Relaxed structures from a DFT study of an adlayer of TiCp on Al-terminated Al3Ti(110)

They can include metastable forms and reference structures, such as a clean host or a free molecule. Learned potentials proposed many of the starting structures, and made any amorphous part.

A slab (Al66C20H20Ti22, net moment 3 μB), relaxed in rev-vdW-DF2 with the first 48 atoms held:
128
Lattice="10.842 0 0 -2.7105 12.9145 0 0 0 27.5" pbc="T T F"
Al 1.355 2.152 6
Al 4.066 2.152 6
Al 6.776 2.152 6
Al 9.487 2.152 6
Al -1.355 6.457 6
Al 1.355 6.457 6
Al 4.066 6.457 6
Al 6.776 6.457 6
Al -1.355 10.762 6
Al 1.355 10.762 6
Al 4.066 10.762 6
Al 6.776 10.762 6
Al 0 0 7.355
Ti 2.711 0 7.355
Al 5.421 0 7.355
Ti 8.132 0 7.355
Ti 0 4.305 7.355
Al 2.71 4.305 7.355
Ti 5.421 4.305 7.355
Al 8.132 4.305 7.355
Al 0 8.61 7.355
Ti 2.711 8.61 7.355
Al 5.421 8.61 7.355
Ti 8.131 8.61 7.355
Al 1.355 2.152 8.71
Al 4.066 2.152 8.71
Al 6.776 2.152 8.71
Al 9.487 2.152 8.71
Al -1.355 6.457 8.71
Al 1.355 6.457 8.71
Al 4.066 6.457 8.71
Al 6.776 6.457 8.71
Al -1.355 10.762 8.71
Al 1.355 10.762 8.71
Al 4.066 10.762 8.71
Al 6.776 10.762 8.71
Ti 0 0 10.066
Al 2.711 0 10.066
Ti 5.421 0 10.066
Al 8.132 0 10.066
Al 0 4.305 10.066
Ti 2.71 4.305 10.066
Al 5.421 4.305 10.066
Ti 8.132 4.305 10.066
Ti 0 8.61 10.066
Al 2.711 8.61 10.066
Ti 5.421 8.61 10.066
Al 8.131 8.61 10.066
Al 4.069 2.135 11.394
Al 6.777 2.155 11.363
Al 9.486 2.152 11.38
Al 4.068 6.471 11.404
Al 6.774 6.46 11.395
Al 1.355 10.772 11.387
Al 4.062 10.766 11.368
Al 6.774 10.769 11.394
Al 1.345 2.129 11.465
Al 1.358 6.448 11.482
Al 9.479 6.446 11.47
Al -1.36 10.777 11.472
Al 2.706 4.276 12.743
Ti 2.702 -0.001 12.754
Ti 8.127 0.008 12.771
Ti -0.01 4.297 12.759
Ti 5.417 4.312 12.788
Al 0.002 8.568 12.78
Ti 2.697 8.616 12.786
Ti 8.12 8.61 12.753
Al 0.022 0.006 12.989
Al 5.388 -0.001 12.96
Al 8.131 4.351 12.986
Al 5.395 8.612 12.956
Al 6.75 2.123 13.962
Al 9.458 2.122 14.02
Al 4.033 2.167 14.045
Al 6.734 6.479 14.05
Al 1.302 10.74 14.026
Al 4.039 10.796 13.98
Al 3.996 6.399 14.058
Al 6.739 10.827 14.054
Al 1.363 2.17 14.238
Al -1.369 10.769 14.239
Al 1.329 6.406 14.314
Al -1.366 6.561 14.287
Ti -0.189 4.231 15.535
Ti 2.749 4.216 15.475
Ti -0.001 8.742 15.515
Ti 7.924 8.74 15.506
H 4.917 8.957 16.014
H 7.649 3.45 16.05
H 5.684 4.665 16.329
H 2.972 8.541 16.272
H 1.945 11.037 16.533
C 8.557 3.643 16.617
C 5.819 8.915 16.619
H 4.815 2.141 16.657
C 4.749 4.376 16.801
C 2.043 8.805 16.766
C 1.465 10.104 16.83
H 9.453 1.6 16.87
C 4.266 3.045 16.914
H 8.442 5.845 16.934
H 6.341 11.08 16.88
C 9.513 2.675 17.033
H 6.075 6.721 16.994
C 6.595 10.033 17.033
C 8.972 4.911 17.083
C 6.448 7.735 17.093
C 3.784 5.247 17.368
C 1.17 7.903 17.415
H 3.861 6.328 17.459
H 1.33 6.834 17.5
C 0.226 9.997 17.52
C 2.999 3.093 17.554
H 2.396 2.224 17.802
C -0.322 3.353 17.766
C 2.703 4.454 17.837
C -0.652 4.735 17.796
C 7.619 8.122 17.797
C 7.714 9.539 17.754
H -0.43 10.829 17.754
C 0.046 8.634 17.882
H 8.475 10.146 18.231
H 0.521 2.882 18.257
H -0.11 5.521 18.314
H 8.28 7.441 18.323
H 1.843 4.823 18.381
H -0.773 8.229 18.463

A slab (Al66C25H25Ti23, net moment 2.6 μB), relaxed in rev-vdW-DF2 with the first 48 atoms held:
139
Lattice="10.842 0 0 -2.7105 12.9145 0 0 0 27.5" pbc="T T F"
Al 1.355 2.152 6
Al 4.066 2.152 6
Al 6.776 2.152 6
Al 9.487 2.152 6
Al -1.355 6.457 6
Al 1.355 6.457 6
Al 4.066 6.457 6
Al 6.776 6.457 6
Al -1.355 10.762 6
Al 1.355 10.762 6
Al 4.066 10.762 6
Al 6.776 10.762 6
Al 0 0 7.355
Ti 2.711 0 7.355
Al 5.421 0 7.355
Ti 8.132 0 7.355
Ti 0 4.305 7.355
Al 2.71 4.305 7.355
Ti 5.421 4.305 7.355
Al 8.132 4.305 7.355
Al 0 8.61 7.355
Ti 2.711 8.61 7.355
Al 5.421 8.61 7.355
Ti 8.131 8.61 7.355
Al 1.355 2.152 8.71
Al 4.066 2.152 8.71
Al 6.776 2.152 8.71
Al 9.487 2.152 8.71
Al -1.355 6.457 8.71
Al 1.355 6.457 8.71
Al 4.066 6.457 8.71
Al 6.776 6.457 8.71
Al -1.355 10.762 8.71
Al 1.355 10.762 8.71
Al 4.066 10.762 8.71
Al 6.776 10.762 8.71
Ti 0 0 10.066
Al 2.711 0 10.066
Ti 5.421 0 10.066
Al 8.132 0 10.066
Al 0 4.305 10.066
Ti 2.71 4.305 10.066
Al 5.421 4.305 10.066
Ti 8.132 4.305 10.066
Ti 0 8.61 10.066
Al 2.711 8.61 10.066
Ti 5.421 8.61 10.066
Al 8.131 8.61 10.066
Al 4.068 2.145 11.413
Al 9.488 2.15 11.417
Al 6.776 2.155 11.387
Al 4.068 6.465 11.398
Al 6.774 6.457 11.394
Al -1.36 10.774 11.436
Al 1.356 10.775 11.378
Al 4.06 10.768 11.366
Al 6.773 10.775 11.382
Al 1.344 2.135 11.453
Al 1.359 6.444 11.483
Al 9.478 6.442 11.468
Ti 8.117 8.618 12.749
Ti -0.011 12.909 12.73
Ti 8.124 0.007 12.773
Ti -0.006 4.317 12.757
Al 2.705 4.272 12.777
Ti 5.419 4.322 12.792
Al 0.004 8.57 12.759
Ti 2.696 8.614 12.783
Al 0.018 0.009 12.937
Al 5.389 8.621 12.947
Al 5.385 0.02 12.968
Al 8.139 4.346 13.009
Al 6.757 2.13 14.012
Al 3.981 6.405 14.049
Al 6.737 6.488 14.039
Al 1.304 10.745 14.001
Al 4.024 10.805 13.974
Al 6.725 10.826 14.027
Al 9.467 2.106 14.111
Al 4.038 2.167 14.093
Al 1.338 2.213 14.203
Al -1.378 10.734 14.155
Al 1.314 6.405 14.303
Al -1.358 6.569 14.267
Ti -0.009 8.781 15.479
Ti 7.9 8.764 15.499
Ti -0.208 4.198 15.605
Ti 2.751 4.221 15.574
H -0.13 12.554 15.836
H 4.914 8.568 15.97
H 8.025 12.556 16.032
H 7.609 3.957 16.096
H 5.736 4.821 16.165
H 2.987 8.966 16.186
C 5.788 8.744 16.594
H 5.942 10.982 16.611
C 8.507 4.06 16.701
C 4.84 4.624 16.746
C 2.043 9.011 16.716
H 1.601 11.204 16.739
C -0.701 12.856 16.71
C -2.121 12.858 16.814
Ti 1.304 2.168 16.931
H 8.716 6.279 16.912
C 6.371 10.014 16.864
H 4.889 2.408 16.959
C 1.283 10.185 16.955
H 9.02 1.939 17.14
C 4.377 3.353 17.12
C 9.103 5.287 17.113
H 4.008 6.686 17.09
H 1.62 6.871 17.143
C 9.277 2.991 17.21
C 3.9 5.609 17.179
H 6.38 6.683 17.25
C 6.579 7.749 17.222
C 1.322 7.908 17.224
C 0.086 9.806 17.622
C 7.534 9.797 17.652
C 3.106 3.532 17.764
C 2.847 4.939 17.835
C -0.561 4.987 17.821
C 0.114 8.395 17.79
C 2.543 0.412 17.931
C -0.423 3.562 17.864
C 7.654 8.403 17.876
H -0.673 10.491 17.98
H 8.175 10.577 18.047
C 0.252 0.411 18.11
H 3.601 0.529 18.162
H 0.104 5.702 18.29
H -0.622 7.793 18.306
H 2.036 5.393 18.39
H 10.088 0.523 18.509
H 2.651 2.813 18.467
H 8.388 7.916 18.506
H 0.224 3.037 18.592
C 1.457 0.715 18.806
H 1.534 1.055 19.837

A slab (Al66C25H25Ti23, net moment 3.9 μB), relaxed in rev-vdW-DF2 with the first 48 atoms held:
139
Lattice="10.842 0 0 -2.7105 12.9145 0 0 0 27.5" pbc="T T F"
Al 1.355 2.152 6
Al 4.066 2.152 6
Al 6.776 2.152 6
Al 9.487 2.152 6
Al -1.355 6.457 6
Al 1.355 6.457 6
Al 4.066 6.457 6
Al 6.776 6.457 6
Al -1.355 10.762 6
Al 1.355 10.762 6
Al 4.066 10.762 6
Al 6.776 10.762 6
Al 0 0 7.355
Ti 2.711 0 7.355
Al 5.421 0 7.355
Ti 8.132 0 7.355
Ti 0 4.305 7.355
Al 2.71 4.305 7.355
Ti 5.421 4.305 7.355
Al 8.132 4.305 7.355
Al 0 8.61 7.355
Ti 2.711 8.61 7.355
Al 5.421 8.61 7.355
Ti 8.131 8.61 7.355
Al 1.355 2.152 8.71
Al 4.066 2.152 8.71
Al 6.776 2.152 8.71
Al 9.487 2.152 8.71
Al -1.355 6.457 8.71
Al 1.355 6.457 8.71
Al 4.066 6.457 8.71
Al 6.776 6.457 8.71
Al -1.355 10.762 8.71
Al 1.355 10.762 8.71
Al 4.066 10.762 8.71
Al 6.776 10.762 8.71
Ti 0 0 10.066
Al 2.711 0 10.066
Ti 5.421 0 10.066
Al 8.132 0 10.066
Al 0 4.305 10.066
Ti 2.71 4.305 10.066
Al 5.421 4.305 10.066
Ti 8.132 4.305 10.066
Ti 0 8.61 10.066
Al 2.711 8.61 10.066
Ti 5.421 8.61 10.066
Al 8.131 8.61 10.066
Al 1.356 2.148 11.373
Al 6.783 2.145 11.434
Al 4.07 2.159 11.385
Al 4.066 6.442 11.369
Al -1.345 6.47 11.444
Al 1.359 6.454 11.383
Al -1.359 10.763 11.365
Al 1.351 10.755 11.395
Al 4.065 10.773 11.435
Al 9.499 2.132 11.481
Al 6.773 6.465 11.457
Al 6.787 10.791 11.476
Ti 8.141 8.616 12.741
Al 5.417 8.661 12.746
Ti 2.722 0.002 12.81
Ti 0.014 4.312 12.756
Ti 5.446 4.309 12.762
Al 8.134 4.335 12.771
Ti 2.72 8.585 12.769
Al 2.725 12.9 12.761
Ti 5.412 12.912 12.816
Al 2.751 4.289 12.948
Al 0.016 8.594 12.956
Al 8.099 12.902 13.042
Al 1.379 2.123 14.005
Al 4.152 2.113 14.027
Al 1.411 6.46 14.018
Al 4.152 6.495 13.989
Al -1.369 10.746 13.985
Al 1.376 10.806 14.041
Al 6.821 2.141 14.126
Al 9.506 2.206 14.236
Al -1.29 6.412 14.208
Al 6.824 6.476 14.226
Al 4.043 10.777 14.156
Al 6.728 10.679 14.257
Ti 0.305 4.251 15.517
Ti 8.289 4.36 15.478
Ti 5.351 8.528 15.475
Ti 8.261 8.568 15.514
Ti 2.479 12.908 15.501
H 0.406 9.169 15.97
H 2.715 2.4 16.146
H 3.206 5.027 16.162
H 5.379 4.264 16.327
H 2.556 7.37 16.347
H 2.893 9.992 16.472
C 2.084 3.151 16.609
C -0.504 9.119 16.568
H -1.289 11.234 16.57
H 6.847 2.052 16.699
C 2.372 4.541 16.663
C 6.352 4.22 16.811
C 3.418 7.863 16.783
C 3.599 9.263 16.845
C -1.416 10.185 16.837
H 2.488 0.418 16.852
C 7.135 3.051 16.99
C 3.508 0.227 17.176
H -0.526 6.976 17.161
C -0.991 7.955 17.197
C 7.102 5.31 17.308
H 6.806 6.348 17.271
H 0.875 10.905 17.266
C 1.379 11.859 17.344
C 0.942 2.9 17.418
C 4.521 7.245 17.417
C 4.492 1.204 17.485
H 4.359 2.281 17.497
C 1.408 5.152 17.507
C 4.827 9.519 17.519
H 0.489 1.928 17.599
C 8.358 3.409 17.611
H 4.651 6.179 17.571
C 8.371 9.666 17.634
H 5.259 10.495 17.729
C 8.337 4.821 17.796
H 1.382 6.198 17.8
C 2.718 12.047 17.771
C 5.674 0.514 17.859
H 9.133 2.714 17.913
C 5.389 8.267 17.872
C 8.638 8.289 17.853
C 0.539 4.136 17.974
H 7.538 10.239 18.029
H 3.403 11.273 18.081
H 6.589 0.955 18.237
H 9.098 5.437 18.26
H 8.066 7.605 18.47
H 6.277 8.122 18.471
H -0.26 4.27 18.692

A slab (Al66C25H25Ti23, net moment 3.8 μB), relaxed in rev-vdW-DF2 with the first 48 atoms held:
139
Lattice="10.842 0 0 -2.7105 12.9145 0 0 0 27.5" pbc="T T F"
Al 1.355 2.152 6
Al 4.066 2.152 6
Al 6.776 2.152 6
Al 9.487 2.152 6
Al -1.355 6.457 6
Al 1.355 6.457 6
Al 4.066 6.457 6
Al 6.776 6.457 6
Al -1.355 10.762 6
Al 1.355 10.762 6
Al 4.066 10.762 6
Al 6.776 10.762 6
Al 0 0 7.355
Ti 2.711 0 7.355
Al 5.421 0 7.355
Ti 8.132 0 7.355
Ti 0 4.305 7.355
Al 2.71 4.305 7.355
Ti 5.421 4.305 7.355
Al 8.132 4.305 7.355
Al 0 8.61 7.355
Ti 2.711 8.61 7.355
Al 5.421 8.61 7.355
Ti 8.131 8.61 7.355
Al 1.355 2.152 8.71
Al 4.066 2.152 8.71
Al 6.776 2.152 8.71
Al 9.487 2.152 8.71
Al -1.355 6.457 8.71
Al 1.355 6.457 8.71
Al 4.066 6.457 8.71
Al 6.776 6.457 8.71
Al -1.355 10.762 8.71
Al 1.355 10.762 8.71
Al 4.066 10.762 8.71
Al 6.776 10.762 8.71
Ti 0 0 10.066
Al 2.711 0 10.066
Ti 5.421 0 10.066
Al 8.132 0 10.066
Al 0 4.305 10.066
Ti 2.71 4.305 10.066
Al 5.421 4.305 10.066
Ti 8.132 4.305 10.066
Ti 0 8.61 10.066
Al 2.711 8.61 10.066
Ti 5.421 8.61 10.066
Al 8.131 8.61 10.066
Al 1.354 2.144 11.375
Al 6.78 2.148 11.436
Al 4.067 2.155 11.392
Al 4.066 6.441 11.372
Al 1.36 6.457 11.378
Al -1.358 10.762 11.358
Al 1.354 10.753 11.396
Al 4.065 10.777 11.43
Al 9.494 2.134 11.481
Al -1.347 6.468 11.455
Al 6.773 6.46 11.46
Al 6.787 10.792 11.466
Ti 0.011 4.313 12.727
Ti 8.139 8.617 12.746
Al 5.418 8.655 12.729
Ti 8.119 0.002 12.813
Ti 5.436 4.304 12.754
Al 8.129 4.336 12.801
Ti 2.724 8.585 12.77
Ti 0.011 12.905 12.806
Al 2.719 12.907 12.766
Al 2.74 4.287 12.954
Al 0.019 8.595 12.952
Al 8.101 12.901 13.043
Al 1.37 2.121 14.011
Al 4.11 2.115 14.043
Al 1.417 6.46 14.015
Al 4.155 6.485 13.997
Al -1.366 10.737 13.977
Al 1.393 10.789 14.046
Al 6.798 2.14 14.134
Al 4.049 10.78 14.14
Al 9.494 2.204 14.241
Al -1.293 6.42 14.243
Al 6.836 6.472 14.239
Al 6.725 10.698 14.229
Ti 5.41 8.547 15.43
Ti 5.15 0.004 15.504
Ti 0.254 4.289 15.453
Ti 8.255 8.627 15.514
Ti 8.279 4.337 15.553
H 3.268 4.265 15.969
H 2.45 8.206 16.127
H 0.412 8.727 16.055
H -0.768 11.158 16.158
H 5.778 2.809 16.344
C -1.183 10.23 16.547
H 1.946 1.99 16.612
C 2.354 4.197 16.56
H 5.678 5.46 16.565
C -0.498 8.976 16.596
C 3.381 8.325 16.672
H 3.588 10.52 16.707
C 6.546 3.425 16.794
C 1.642 3 16.858
C 6.469 4.83 16.945
H -0.306 12.905 16.863
C 3.996 9.558 16.971
C 1.635 5.28 17.13
H 4.022 6.23 17.118
H 1.907 6.329 17.122
C 4.232 7.293 17.134
C 3.444 0.005 17.18
H 3.886 2.2 17.347
C 4.223 1.172 17.393
H 8.119 1.955 17.449
C 7.748 2.976 17.414
C -1.234 8.118 17.438
C 8.498 10.134 17.366
H 1.236 10.745 17.413
C 1.546 11.785 17.442
C 0.494 3.342 17.613
H -0.979 7.085 17.647
C 5.225 9.303 17.637
H 7.801 10.943 17.563
C 7.609 5.249 17.678
C 5.369 7.893 17.731
C 5.511 0.755 17.805
C 0.495 4.754 17.78
C 2.825 12.264 17.837
C 8.469 8.827 17.91
H -0.226 2.629 18.002
C 8.374 4.103 17.985
H 7.854 6.266 17.958
H 5.9 10.054 18.033
H 6.309 1.402 18.136
H 6.15 7.341 18.237
H 3.658 11.674 18.199
H -0.206 5.349 18.352
H 9.248 4.077 18.616
H 7.736 8.457 18.618

A slab (Al66C30H30Ti24, net moment 3.9 μB), relaxed in rev-vdW-DF2 with the first 48 atoms held:
150
Lattice="10.842 0 0 -2.7105 12.9145 0 0 0 27.5" pbc="T T F"
Al 1.355 2.152 6
Al 4.066 2.152 6
Al 6.776 2.152 6
Al 9.487 2.152 6
Al -1.355 6.457 6
Al 1.355 6.457 6
Al 4.066 6.457 6
Al 6.776 6.457 6
Al -1.355 10.762 6
Al 1.355 10.762 6
Al 4.066 10.762 6
Al 6.776 10.762 6
Al 0 0 7.355
Ti 2.711 0 7.355
Al 5.421 0 7.355
Ti 8.132 0 7.355
Ti 0 4.305 7.355
Al 2.71 4.305 7.355
Ti 5.421 4.305 7.355
Al 8.132 4.305 7.355
Al 0 8.61 7.355
Ti 2.711 8.61 7.355
Al 5.421 8.61 7.355
Ti 8.131 8.61 7.355
Al 1.355 2.152 8.71
Al 4.066 2.152 8.71
Al 6.776 2.152 8.71
Al 9.487 2.152 8.71
Al -1.355 6.457 8.71
Al 1.355 6.457 8.71
Al 4.066 6.457 8.71
Al 6.776 6.457 8.71
Al -1.355 10.762 8.71
Al 1.355 10.762 8.71
Al 4.066 10.762 8.71
Al 6.776 10.762 8.71
Ti 0 0 10.066
Al 2.711 0 10.066
Ti 5.421 0 10.066
Al 8.132 0 10.066
Al 0 4.305 10.066
Ti 2.71 4.305 10.066
Al 5.421 4.305 10.066
Ti 8.132 4.305 10.066
Ti 0 8.61 10.066
Al 2.711 8.61 10.066
Ti 5.421 8.61 10.066
Al 8.131 8.61 10.066
Al 4.068 2.143 11.399
Al 6.784 2.162 11.384
Al 9.493 2.155 11.448
Al 4.067 6.466 11.388
Al 6.775 6.454 11.376
Al -1.355 10.77 11.437
Al 1.357 10.778 11.357
Al 4.067 10.763 11.384
Al 6.775 10.772 11.408
Al 1.351 2.142 11.454
Al 1.358 6.444 11.473
Al 9.476 6.435 11.454
Ti 8.132 0.011 12.74
Ti 8.112 8.611 12.736
Ti -0.006 12.909 12.738
Ti -0.01 4.308 12.763
Al 2.695 4.297 12.775
Ti 5.415 4.319 12.787
Al -0.004 8.544 12.755
Ti 2.696 8.623 12.771
Al 0.03 0.01 12.93
Al 5.396 8.625 12.935
Al 5.393 0.011 13.003
Al 8.143 4.326 12.985
Al 6.716 2.204 14.03
Al 3.987 6.421 14.034
Al 6.733 6.475 14.006
Al 1.256 10.72 13.965
Al 3.999 10.733 14.031
Al 4.003 2.195 14.061
Al 6.718 10.828 14.087
Al 9.467 2.08 14.196
Al 1.346 2.204 14.235
Al -1.344 6.52 14.237
Al -1.397 10.724 14.157
Al 1.33 6.425 14.285
Ti 7.682 0.027 15.426
Ti 7.986 8.634 15.474
Ti -0.034 8.749 15.474
Ti -0.134 4.215 15.618
Ti 2.721 4.286 15.571
H -0.021 12.752 15.841
H 5.029 8.562 16.04
H 2.946 8.826 16.016
H 5.724 4.526 16.074
H 8.166 12.467 16.143
H 1.687 11.214 16.291
H 4.895 0.105 16.373
H 8.133 5.673 16.397
H 8.109 3.005 16.497
C 5.937 8.602 16.639
C 2.043 9.02 16.588
C 1.336 10.254 16.65
C 2.131 0.089 16.742
C 4.824 4.496 16.685
H 6.327 10.786 16.737
C 5.856 0.101 16.884
C 8.877 3.645 16.903
C 8.885 5.048 16.864
H 4.264 6.67 16.937
C -1.985 12.834 16.904
Ti 1.283 2.231 16.99
H 4.524 2.311 17.04
H 6.346 2.293 17.013
C 6.637 9.783 16.989
C 4.034 5.621 17.085
H 6.391 6.457 17.109
C 6.676 7.501 17.143
C 6.628 1.261 17.158
C 4.195 3.33 17.16
C 1.309 8.07 17.324
H 3.581 10.843 17.292
C 3.891 11.881 17.31
H 1.552 7.021 17.38
C 0.179 10.062 17.449
C -0.786 5.511 17.517
C 10.041 3.224 17.637
H -0.491 6.544 17.594
C 7.802 9.421 17.71
H -0.523 10.837 17.726
C 7.837 0.842 17.754
C 2.988 3.712 17.814
C 2.924 5.138 17.799
C 7.824 8.005 17.802
C 0.165 8.713 17.866
C 5.11 12.352 17.852
C 2.654 0.584 17.964
C -0.092 4.396 18.037
H 10.187 2.244 18.095
H 8.514 10.114 18.144
C 0.397 0.299 18.228
H 3.698 0.783 18.188
H 8.582 1.504 18.161
H 2.197 5.733 18.333
H 8.535 7.391 18.338
H 5.861 11.741 18.341
H 2.448 3.086 18.55
H -0.559 8.278 18.545
H 10.252 0.257 18.679
H 0.717 4.433 18.758
C 1.576 0.741 18.88
H 1.654 1.071 19.914

A slab (Al66C30H30Ti24, net moment 3.1 μB), relaxed in rev-vdW-DF2 with the first 48 atoms held:
150
Lattice="10.842 0 0 -2.7105 12.9145 0 0 0 27.5" pbc="T T F"
Al 1.355 2.152 6
Al 4.066 2.152 6
Al 6.776 2.152 6
Al 9.487 2.152 6
Al -1.355 6.457 6
Al 1.355 6.457 6
Al 4.066 6.457 6
Al 6.776 6.457 6
Al -1.355 10.762 6
Al 1.355 10.762 6
Al 4.066 10.762 6
Al 6.776 10.762 6
Al 0 0 7.355
Ti 2.711 0 7.355
Al 5.421 0 7.355
Ti 8.132 0 7.355
Ti 0 4.305 7.355
Al 2.71 4.305 7.355
Ti 5.421 4.305 7.355
Al 8.132 4.305 7.355
Al 0 8.61 7.355
Ti 2.711 8.61 7.355
Al 5.421 8.61 7.355
Ti 8.131 8.61 7.355
Al 1.355 2.152 8.71
Al 4.066 2.152 8.71
Al 6.776 2.152 8.71
Al 9.487 2.152 8.71
Al -1.355 6.457 8.71
Al 1.355 6.457 8.71
Al 4.066 6.457 8.71
Al 6.776 6.457 8.71
Al -1.355 10.762 8.71
Al 1.355 10.762 8.71
Al 4.066 10.762 8.71
Al 6.776 10.762 8.71
Ti 0 0 10.066
Al 2.711 0 10.066
Ti 5.421 0 10.066
Al 8.132 0 10.066
Al 0 4.305 10.066
Ti 2.71 4.305 10.066
Al 5.421 4.305 10.066
Ti 8.132 4.305 10.066
Ti 0 8.61 10.066
Al 2.711 8.61 10.066
Ti 5.421 8.61 10.066
Al 8.131 8.61 10.066
Al -1.356 10.767 11.345
Al 1.35 2.148 11.417
Al 4.065 2.16 11.39
Al 6.781 2.158 11.441
Al 4.068 6.441 11.38
Al 1.36 6.452 11.385
Al 1.353 10.749 11.388
Al 4.066 10.773 11.419
Al 6.787 10.79 11.444
Al 9.489 2.141 11.473
Al -1.348 6.462 11.466
Al 6.776 6.456 11.461
Al 5.433 0 12.739
Ti 0.008 4.326 12.745
Ti 8.144 8.622 12.742
Al 5.424 8.655 12.727
Ti 5.436 4.311 12.761
Al 8.133 4.317 12.827
Ti 2.727 8.587 12.771
Ti 0.015 12.911 12.793
Ti 5.406 12.909 12.787
Al 10.821 0.021 12.961
Al 2.739 4.301 12.974
Al 0.019 8.58 12.956
Al -1.342 10.764 13.948
Al 4.114 2.115 14.035
Al 1.412 6.454 14.03
Al 4.166 6.512 14.011
Al 1.416 10.808 14.024
Al 1.375 2.135 14.113
Al 4.075 10.776 14.113
Al 6.8 2.129 14.155
Al 9.525 2.221 14.24
Al 6.859 6.488 14.238
Al 6.754 10.704 14.178
Al -1.301 6.379 14.258
Ti 5.279 0.011 15.444
Ti 5.468 8.6 15.44
Ti 8.3 8.7 15.496
Ti 8.271 4.249 15.615
Ti 0.29 4.302 15.583
H -2.511 12.738 15.825
H 0.467 8.847 15.868
H 3.297 4.58 15.997
H 2.54 8.537 16.204
H -0.782 11.232 16.203
H 5.686 12.506 16.253
H 2.49 0.096 16.409
H 5.68 3.042 16.505
H 5.73 5.713 16.492
C -0.409 9.04 16.486
C 2.41 4.54 16.63
C -1.123 10.272 16.574
C 10.525 0.102 16.743
C 3.484 8.593 16.738
H 3.88 10.776 16.71
C 3.449 0.093 16.918
C 6.465 3.662 16.911
C 6.486 5.068 16.921
H 1.84 6.709 16.907
H 3.956 2.283 17.018
Ti 9.751 2.268 16.985
H 2.159 2.353 17.018
C 4.206 9.783 16.987
C 6.416 12.867 16.978
C 1.817 3.367 17.135
C 1.62 5.659 17.059
C 4.231 1.249 17.168
H 3.98 6.466 17.236
C 4.261 7.512 17.221
C -1.079 8.1 17.292
H 1.169 10.836 17.311
C 1.487 11.873 17.33
H -0.812 7.057 17.361
C 8.619 10.084 17.45
C 7.644 3.208 17.596
C 7.678 5.496 17.553
C 5.419 9.451 17.64
C 5.45 0.83 17.745
H 7.986 6.522 17.672
C 0.623 3.737 17.822
C 0.542 5.163 17.809
C 5.453 8.039 17.778
H 7.933 10.86 17.76
C 0.269 0.607 17.935
C 8.644 8.743 17.889
C 2.719 12.341 17.852
H 7.789 2.211 18.013
C 8.382 4.357 18.016
H 6.144 10.164 18.012
H 1.324 0.793 18.113
H 6.201 1.492 18.139
C 8.868 0.352 18.311
H 6.198 7.445 18.291
H 3.477 11.733 18.332
H -0.188 5.748 18.353
H 0.109 3.101 18.565
H 7.961 8.312 18.613
H 9.187 4.37 18.743
H 7.903 0.328 18.811
C 10.08 0.789 18.898
H 10.21 1.133 19.923
